Relaxed surfaces of Sn3Ir2Te3 (R-3)

Miller indices refer to the conventional cell with roughly a = 13.4 Å, c = 16.4 Å. A slab's termination, or an adsorbate's site, needn't be the most stable one. Unless it was free, the lattice is the bulk crystal's, which may come from another functional.

A (10-11) slab (16 Ir, 24 Sn and 24 Te atoms), relaxed in r2SCAN+rVV10 with the first 32 atoms held:
64
Lattice="9.366 0 0 -0.0112 9.366 0 0 0 31.6642" pbc="T T F"
Te 6.115 0.037 11.839
Sn 3.033 0.017 11.93
Te 4.662 6.103 11.884
Sn 4.647 3.207 12.075
Ir 2.301 2.369 12.79
Ir 7.008 2.355 12.777
Ir 2.332 7.027 12.754
Ir 6.99 7.062 12.791
Sn 9.346 7.887 13.482
Sn 7.707 4.717 13.63
Te 9.325 1.418 13.674
Te 1.427 4.698 13.713
Te 3.258 1.464 15.12
Sn 6.154 1.655 15.138
Sn 3.168 7.744 15.1
Te 6.064 7.935 15.119
Te 7.894 4.702 16.526
Sn 1.614 4.683 16.609
Te -0.003 7.982 16.564
Sn 9.342 1.512 16.756
Ir 2.331 2.337 17.448
Ir 7.021 7.031 17.449
Ir 6.989 2.373 17.485
Ir 2.313 7.044 17.461
Sn 4.674 6.193 18.164
Sn 6.299 0.017 18.309
Te 4.659 3.297 18.355
Te 3.206 9.362 18.4
Sn 1.468 3.068 19.799
Te 7.937 3.26 19.827
Te 1.373 6.15 19.778
Sn 7.842 6.342 19.806
Te 7.874 4.676 7.101
Te -0.008 8.007 7.33
Sn 1.523 4.667 7.417
Sn 9.361 1.45 7.709
Ir 7.09 6.966 8.135
Ir 2.314 2.362 8.231
Ir 2.239 7.013 8.214
Ir 7.075 2.436 8.253
Sn 4.671 6.217 8.697
Sn 6.297 0.006 8.816
Te 3.26 9.354 8.919
Te 4.674 3.32 8.986
Te 1.354 6.155 10.435
Sn 7.811 6.325 10.448
Sn 1.447 3.12 10.492
Te 7.907 3.291 10.499
Te 6.105 0.053 21.19
Te 4.639 6.164 21.29
Sn 3.026 0.077 21.361
Sn 4.623 3.287 21.451
Ir 6.997 2.386 22.149
Ir 2.321 7.085 22.146
Ir 2.288 2.438 22.167
Ir 7.004 7.104 22.175
Sn -0.01 8.038 22.517
Sn 7.898 4.755 22.795
Te 9.323 1.411 23.069
Te 1.409 4.76 23.284
Sn 5.789 1.281 24.143
Te 3.074 1.566 24.611
Sn 3.054 7.811 24.582
Te 6.124 7.867 24.595

A (10-11) slab (16 Ir, 24 Sn and 24 Te atoms), relaxed in r2SCAN+rVV10:
64
Lattice="9.366 0 0 -0.0112 9.366 0 0 0 33.0594" pbc="T T F"
Sn 1.476 3.314 7.196
Te 8.016 3.535 7.297
Te 6.157 0.044 8.414
Te 4.651 6.075 8.692
Sn 3.217 0.029 8.877
Sn 4.668 3.274 9.144
Ir 7 2.348 9.533
Ir 2.311 2.369 9.512
Ir 2.406 7.041 9.597
Ir 6.917 7.161 9.569
Sn 7.753 4.761 10.162
Sn 9.354 7.899 10.162
Te 1.394 4.714 10.349
Te 9.334 1.423 10.388
Te 6.113 7.955 11.832
Te 3.302 1.456 11.888
Sn 6.215 1.65 11.879
Sn 3.209 7.758 11.888
Te 7.913 4.682 13.205
Sn 1.579 4.665 13.322
Te 0.006 7.966 13.268
Sn 9.354 1.499 13.467
Ir 7.026 7.009 14.146
Ir 2.335 2.324 14.189
Ir 7.012 2.363 14.229
Ir 2.315 7.023 14.201
Sn 4.683 6.169 14.894
Sn 6.315 0.002 15.024
Te 4.671 3.28 15.087
Te 3.202 9.351 15.149
Sn 1.486 3.071 16.544
Te 1.378 6.133 16.504
Sn 7.847 6.317 16.515
Te 7.955 3.255 16.555
Te 6.13 0.037 17.91
Sn 3.029 0.02 18.035
Te 4.661 6.109 17.972
Sn 4.65 3.22 18.165
Ir 2.321 7.025 18.83
Ir 2.306 2.38 18.913
Ir 7.018 2.365 18.858
Ir 6.997 7.064 18.87
Sn 9.344 7.89 19.593
Sn 7.753 4.724 19.737
Te 9.327 1.422 19.791
Te 1.419 4.706 19.854
Te 3.219 1.433 21.228
Sn 6.123 1.631 21.172
Sn 3.117 7.739 21.18
Te 6.031 7.933 21.171
Te 7.939 4.674 22.711
Te -0.001 7.965 22.671
Sn 9.344 1.489 22.897
Sn 1.579 4.627 22.898
Ir 2.416 2.227 23.491
Ir 6.927 2.347 23.462
Ir 2.333 7.04 23.526
Ir 7.022 7.019 23.547
Sn 4.664 6.114 23.915
Sn 6.115 9.36 24.182
Te 4.682 3.314 24.368
Te 3.175 9.344 24.645
Te 1.317 5.853 25.763
Sn 7.856 6.074 25.863

A (0001) slab (16 Ir, 24 Sn and 24 Te atoms), relaxed in r2SCAN+rVV10:
64
Lattice="13.2376 0 0 -6.6188 11.4641 0 0 0 25.1683" pbc="T T F"
Te 1.233 9.562 7.205
Te -4.266 10.974 7.151
Te 0.818 5.868 7.423
Te 8.91 1.328 8.068
Te 7.66 7.005 8.108
Te 3.236 3.173 8.176
Ir -6.396 11.386 8.547
Ir 6.68 0.021 8.61
Ir 3.171 5.742 8.669
Ir 9.837 5.693 8.71
Sn 2.872 8.279 9.032
Sn -2.179 10.302 9.018
Sn -1.03 4.775 9.114
Sn 5.435 2.041 9.717
Sn 5.558 5.749 9.726
Sn 4.515 11.424 9.749
Sn 8.781 3.648 9.79
Sn 1.092 1.893 9.898
Sn 7.776 9.447 9.883
Sn 1.117 10.878 10.821
Sn 2.154 5.107 10.889
Sn -3.233 6.991 10.856
Ir 6.595 3.841 11.243
Ir 3.316 9.597 11.225
Ir -0.025 3.776 11.313
Ir -3.27 9.533 11.261
Te 3.227 0.739 11.523
Te 10.944 2.386 11.501
Te 5.631 8.307 11.466
Te -0.935 9.668 12.537
Te 7.554 1.796 12.631
Te 4.344 3.972 12.608
Te -1.274 5.737 12.615
Te 7.893 5.727 12.554
Te 2.274 7.492 12.56
Te 3.391 10.725 13.645
Te 0.988 3.157 13.702
Te -4.325 9.078 13.667
Ir 3.303 1.867 13.943
Ir 9.889 1.931 13.907
Ir 0.023 7.623 13.925
Ir 6.644 7.688 13.855
Sn 5.502 0.586 14.347
Sn 9.851 4.473 14.312
Sn 4.465 6.358 14.28
Sn -1.157 2.017 15.285
Sn 5.527 9.571 15.27
Sn 2.104 0.04 15.419
Sn 1.061 5.715 15.443
Sn -2.162 7.816 15.378
Sn 1.184 9.424 15.451
Sn 8.798 1.162 16.15
Sn 3.747 3.185 16.136
Sn 7.649 6.689 16.054
Ir 3.448 5.722 16.5
Ir -3.218 5.771 16.459
Ir 13.014 0.078 16.621
Ir -0.061 11.443 16.558
Te 3.383 8.291 16.993
Te -1.041 4.459 17.06
Te -2.292 10.136 17.1
Te 5.801 5.597 17.745
Te 10.885 0.49 18.017
Te 5.386 1.902 17.963

A (3-1-24) slab (32 Ir, 48 Sn and 48 Te atoms), relaxed in r2SCAN+rVV10:
128
Lattice="9.366 0 0 0.0223 29.6073 0 0 0 28.2264" pbc="T T F"
Sn 0.072 11.754 7.384
Ir 7.12 11.891 8.358
Ir 2.324 11.861 8.497
Sn 1.531 7.288 9.007
Te 7.833 7.517 9.047
Te 0.114 17.496 9.005
Te 6.385 22.508 9.074
Te 4.755 12.486 9.234
Sn 3.421 22.305 9.226
Sn 4.68 2.562 9.442
Te 6.127 18.797 9.547
Te 7.987 3.917 9.618
Sn 7.92 13.924 9.665
Te 4.664 5.473 9.769
Te 1.474 13.862 9.814
Ir 2.339 16.337 9.766
Ir 7.179 16.405 9.779
Ir 2.369 1.508 9.874
Ir 7.035 1.518 9.913
Te 3.271 28.622 9.869
Sn 6.151 28.594 9.879
Sn 1.412 3.842 10.072
Te 1.512 10.092 10.116
Sn 7.861 10.191 10.129
Sn 4.771 15.425 10.099
Sn 3.359 18.658 10.052
Te 3.253 25.044 10.128
Te 0.014 0.371 10.225
Sn 6.198 25.245 10.198
Sn 0.1 20.214 10.257
Ir 6.994 5.941 11.088
Ir 2.348 5.957 11.15
Ir 7.103 20.807 11.06
Ir 2.468 20.773 11.155
Te 0.056 26.371 11.857
Sn 4.713 11.334 11.992
Sn 9.353 6.452 12.082
Sn 1.598 16.367 12.207
Te 7.975 16.48 12.183
Sn 3.103 1.551 12.303
Te 6.138 1.662 12.272
Te 4.776 21.346 12.308
Sn 6.19 7.939 12.511
Te 8.026 12.86 12.485
Sn 7.953 22.795 12.517
Ir 2.365 10.363 12.605
Ir 7.071 10.39 12.62
Ir 2.376 25.174 12.645
Te 3.303 7.864 12.729
Sn 1.546 12.807 12.706
Ir 7.103 25.227 12.673
Sn 3.177 27.643 12.72
Te 6.09 27.664 12.669
Te 4.738 14.305 12.832
Te 1.468 22.695 12.75
Sn 0.044 29.144 13.016
Te 3.283 4.333 13.12
Sn 6.348 4.479 13.105
Te 1.466 19.13 13.093
Sn 7.738 19.258 13.077
Sn 4.747 24.247 13.187
Te 0.018 9.245 13.298
Ir 7.088 14.838 14.021
Ir 7.043 0.014 14.125
Ir 2.401 14.832 14.101
Ir 2.356 0.008 14.206
Te 0.06 5.601 14.929
Sn 4.719 20.207 15.04
Sn 3.096 10.367 15.121
Te 6.161 10.513 15.106
Sn 1.728 25.195 15.15
Te 8 25.323 15.133
Sn 0.056 15.309 15.21
Te 4.706 0.541 15.394
Sn 7.898 2.039 15.52
Te 6.141 6.982 15.497
Sn 6.289 16.81 15.506
Te 7.998 21.758 15.476
Ir 2.373 4.456 15.607
Ir 7.079 4.483 15.622
Te 3.376 16.789 15.558
Ir 2.363 19.226 15.553
Ir 7.09 19.279 15.582
Te 1.418 1.986 15.742
Sn 3.254 6.907 15.716
Sn 1.513 21.658 15.71
Sn 6.342 13.295 15.923
Te 4.69 23.107 15.919
Te 3.306 13.184 15.954
Te 1.492 27.973 16.044
Sn 7.869 28.086 16.019
Sn 0.091 8.394 16.144
Sn 4.731 3.512 16.235
Te 0.045 18.082 16.369
Ir 2.45 8.905 17.139
Ir 7.096 8.889 17.077
Ir 6.998 23.68 17.071
Ir 2.364 23.646 17.166
Te 0.064 14.475 18.001
Sn 3.268 19.208 18.028
Sn 9.367 24.239 17.969
Sn 1.584 4.655 18.097
Te 7.932 4.754 18.11
Te 6.213 19.409 18.098
Sn 4.695 29.028 18.127
Sn 8.032 11.004 18.155
Sn 6.108 25.795 18.175
Ir 2.41 13.328 18.313
Sn 3.316 15.859 18.347
Te 7.97 0.983 18.412
Ir 7.075 13.338 18.353
Te 6.196 15.831 18.357
Ir 2.288 28.048 18.447
Te 4.78 9.373 18.457
Ir 7.127 28.117 18.46
Sn 1.524 0.922 18.561
Te 1.457 10.929 18.609
Te 3.34 25.656 18.679
Sn 4.764 12.284 18.784
Te 4.689 2.36 18.992
Sn 6.046 22.148 19
Te 1.611 7.329 19.18
Sn 7.913 7.558 19.22
Te 3.081 21.945 19.153
Te 9.352 26.957 19.221
Ir 7.12 2.985 19.73
Ir 2.324 2.955 19.868
Sn 0.006 3.092 20.842

A (31-42) slab (32 Ir, 48 Sn and 48 Te atoms), relaxed in r2SCAN+rVV10:
128
Lattice="9.366 0 0 0.0446 29.6284 0 0 0 28.2236" pbc="T T F"
Sn 4.709 8.95 7.36
Ir 2.418 8.831 8.397
Ir 6.986 8.899 8.415
Te 4.703 3.235 8.994
Sn 6.248 13.472 8.981
Sn 7.883 28.04 9.042
Te 3.208 13.324 9.101
Te 1.562 28.031 9.091
Te 9.372 8.26 9.221
Sn 0.038 18.238 9.427
Te 8.067 1.939 9.564
Sn 6.234 6.796 9.634
Te 6.067 16.866 9.626
Ir 6.996 4.323 9.733
Ir 2.475 4.414 9.791
Te 3.311 6.904 9.8
Te 0.048 15.318 9.783
Te 1.551 21.902 9.839
Ir 7.056 19.247 9.871
Ir 2.336 19.33 9.942
Sn 1.467 2.091 10.028
Sn 8.086 21.653 9.995
Sn 0.037 5.31 10.073
Sn 3.164 10.593 10.113
Te 6.185 10.64 10.062
Sn 3.277 16.984 10.129
Te 7.852 25.135 10.084
Sn 4.7 0.52 10.238
Te 4.72 20.426 10.211
Sn 1.393 25.403 10.287
Ir 7.079 14.86 11.105
Ir 2.392 29.583 11.117
Ir 7.12 29.573 11.073
Ir 2.355 14.837 11.163
Te 4.702 23.994 11.877
Sn 0.053 9.437 11.96
Sn 4.736 14.338 12.099
Te 3.335 4.314 12.206
Sn 6.335 4.363 12.172
Te 1.433 19.114 12.327
Sn 7.747 19.145 12.312
Te 9.4 29.032 12.285
Te 6.135 7.884 12.479
Sn 7.912 12.836 12.475
Sn 6.225 27.572 12.471
Ir 2.395 10.424 12.6
Ir 7.058 10.372 12.564
Ir 7.043 25.129 12.646
Sn 3.244 7.982 12.66
Te 1.433 12.916 12.736
Te 8.015 22.682 12.719
Sn 1.574 22.752 12.726
Ir 2.398 25.214 12.671
Te 0.067 6.465 12.804
Te 3.345 27.682 12.766
Te 6.171 1.606 13.04
Sn 4.68 21.208 13.022
Sn 3.127 1.518 13.116
Te 7.93 16.398 13.101
Sn 1.612 16.312 13.178
Sn 9.387 26.138 13.242
Te 4.729 11.523 13.267
Ir 2.402 5.928 14.028
Ir 7.086 5.949 14.068
Ir 2.336 20.736 14.155
Ir 7.02 20.757 14.196
Sn 0.035 0.548 14.982
Sn 7.81 10.374 15.045
Te 4.692 15.162 14.957
Te 1.492 10.287 15.122
Sn 6.295 25.168 15.107
Sn 4.742 5.478 15.202
Te 3.25 25.08 15.184
Te 9.355 20.22 15.419
Sn 7.848 3.934 15.497
Te 1.407 4.003 15.505
Te 7.989 13.77 15.487
Te 6.121 28.631 15.458
Ir 7.024 1.472 15.552
Ir 2.378 1.556 15.578
Ir 7.027 16.262 15.623
Sn 6.178 18.704 15.564
Sn 1.509 13.849 15.748
Ir 2.364 16.314 15.66
Te 3.287 18.801 15.744
Sn 3.241 28.742 15.753
Sn 1.675 7.54 15.911
Te 7.988 7.572 15.896
Te 0.067 27.282 15.938
Te 6.087 22.372 16.017
Sn 4.685 12.347 16.124
Sn 3.087 22.322 16.052
Te 4.72 2.691 16.347
Sn 9.368 17.249 16.264
Ir 2.343 11.825 17.119
Ir 7.067 11.848 17.061
Ir 7.074 26.731 17.106
Ir 2.347 26.741 17.151
Sn 8.029 1.282 17.937
Te 4.701 6.259 18.012
Sn 4.722 26.166 17.986
Te 1.57 1.55 18.139
Sn 6.145 9.701 18.094
Sn 6.258 16.093 18.111
Sn 1.336 5.033 18.229
Te 3.236 16.045 18.162
Sn 9.384 21.375 18.151
Sn 7.954 24.594 18.196
Ir 7.086 7.356 18.282
Te 7.871 4.783 18.385
Ir 2.366 7.438 18.352
Te 9.374 11.367 18.44
Te 6.111 19.781 18.424
Ir 6.947 22.271 18.433
Ir 2.426 22.362 18.491
Te 3.355 9.819 18.598
Sn 3.187 19.89 18.59
Te 1.355 24.746 18.659
Sn 0.018 8.447 18.797
Te 0.049 18.425 19.003
Te 6.214 13.361 19.123
Te 7.904 28.283 19.133
Sn 3.174 13.213 19.243
Te 4.719 23.451 19.23
Sn 1.583 28.273 19.181
Ir 2.436 17.786 19.809
Ir 7.004 17.855 19.826
Sn 4.713 17.736 20.864

A (10-11) slab (32 Ir, 48 Sn and 48 Te atoms), relaxed in r2SCAN+rVV10:
128
Lattice="9.366 0 0 -0.0223 18.732 0 0 0 33.1011" pbc="T T F"
Te 1.445 6.307 7.047
Te 7.786 3.255 7.116
Sn 7.776 6.356 7.067
Sn 1.156 3.559 7.594
Te 6.114 0.046 8.456
Te 6.15 9.426 8.453
Te 4.713 6.058 8.609
Te 4.629 15.434 8.727
Sn 3.167 9.417 8.841
Sn 3.22 0.044 8.902
Sn 4.638 12.61 9.11
Sn 4.673 3.339 9.189
Ir 7.012 2.365 9.53
Ir 2.375 7.041 9.474
Ir 7.024 7.081 9.509
Ir 2.321 2.404 9.582
Ir 6.95 11.641 9.609
Ir 2.371 16.43 9.57
Ir 6.867 16.508 9.596
Ir 2.351 11.706 9.69
Sn 0.004 7.91 10.137
Sn 9.309 17.227 10.101
Sn 7.675 14.086 10.2
Sn 7.746 4.746 10.313
Te 1.361 14.076 10.262
Te 9.332 1.407 10.432
Te 9.316 10.781 10.378
Te 1.442 4.76 10.52
Te 3.264 1.482 11.915
Sn 6.206 1.641 11.894
Sn 3.201 7.716 11.855
Te 6.095 7.907 11.858
Te 3.266 10.792 11.913
Sn 6.154 10.92 11.916
Sn 3.159 17.098 11.875
Te 6.067 17.321 11.855
Te 7.857 14.064 13.173
Te 7.889 4.705 13.269
Te 0.002 7.977 13.292
Sn 1.555 14.044 13.263
Te 9.341 17.341 13.27
Sn 1.57 4.681 13.438
Sn 9.338 1.494 13.528
Sn 9.33 10.873 13.475
Ir 2.321 2.336 14.229
Ir 6.992 2.376 14.249
Ir 2.315 7.044 14.223
Ir 7.027 7.033 14.214
Ir 2.314 11.711 14.179
Ir 6.982 11.743 14.221
Ir 2.285 16.395 14.2
Ir 6.998 16.395 14.164
Sn 4.68 6.2 14.923
Sn 4.655 15.545 14.898
Sn 6.301 0.012 15.05
Te 4.659 3.297 15.123
Te 3.206 9.368 15.148
Sn 6.302 9.384 15.062
Te 4.644 12.662 15.092
Te 3.182 18.715 15.16
Te 1.38 6.153 16.549
Sn 1.452 12.434 16.531
Te 1.359 15.502 16.507
Sn 7.829 15.696 16.513
Sn 1.47 3.081 16.588
Te 7.94 3.274 16.594
Sn 7.847 6.342 16.57
Te 7.919 12.623 16.552
Te 6.117 0.061 17.941
Te 4.655 6.114 18.009
Sn 2.997 9.392 18.039
Te 6.093 9.409 17.954
Te 4.64 15.479 17.978
Sn 3.021 0.033 18.051
Sn 4.644 3.232 18.203
Sn 4.619 12.577 18.178
Ir 2.301 2.381 18.937
Ir 7.014 2.382 18.901
Ir 2.317 7.033 18.88
Ir 6.985 7.065 18.923
Ir 2.272 11.744 18.887
Ir 6.984 11.733 18.878
Ir 2.308 16.4 18.852
Ir 6.978 16.441 18.873
Sn 9.335 7.904 19.627
Sn 9.327 17.283 19.573
Sn 7.729 14.095 19.663
Te 9.324 1.436 19.831
Sn 7.744 4.733 19.838
Te 9.297 10.8 19.809
Te 1.41 14.071 19.832
Te 1.442 4.712 19.928
Te 3.232 1.456 21.246
Sn 6.14 1.679 21.226
Sn 3.145 7.857 21.185
Te 6.033 7.984 21.188
Te 3.204 10.87 21.243
Sn 6.098 11.061 21.246
Sn 3.093 17.135 21.207
Te 6.035 17.295 21.186
Te 7.857 14.017 22.581
Te 9.349 7.995 22.723
Te 9.333 17.369 22.669
Te 7.938 4.701 22.839
Sn 1.553 14.03 22.788
Sn 1.624 4.69 22.901
Sn 9.356 1.549 23
Sn 9.295 10.867 22.964
Ir 6.948 7.07 23.411
Ir 2.432 2.269 23.505
Ir 6.928 2.346 23.531
Ir 2.349 7.136 23.492
Ir 6.978 16.373 23.519
Ir 2.275 11.696 23.592
Ir 6.924 11.735 23.627
Ir 2.287 16.412 23.571
Sn 4.626 15.438 23.912
Sn 4.661 6.166 23.991
Sn 6.101 0 24.199
Sn 6.132 9.359 24.26
Te 4.67 3.342 24.374
Te 4.586 12.718 24.492
Te 3.207 -0.001 24.645
Te 3.149 9.351 24.648
Sn 8.143 15.218 25.507
Sn 1.523 12.421 26.034
Te 1.514 15.521 25.985
Te 7.854 12.469 26.054
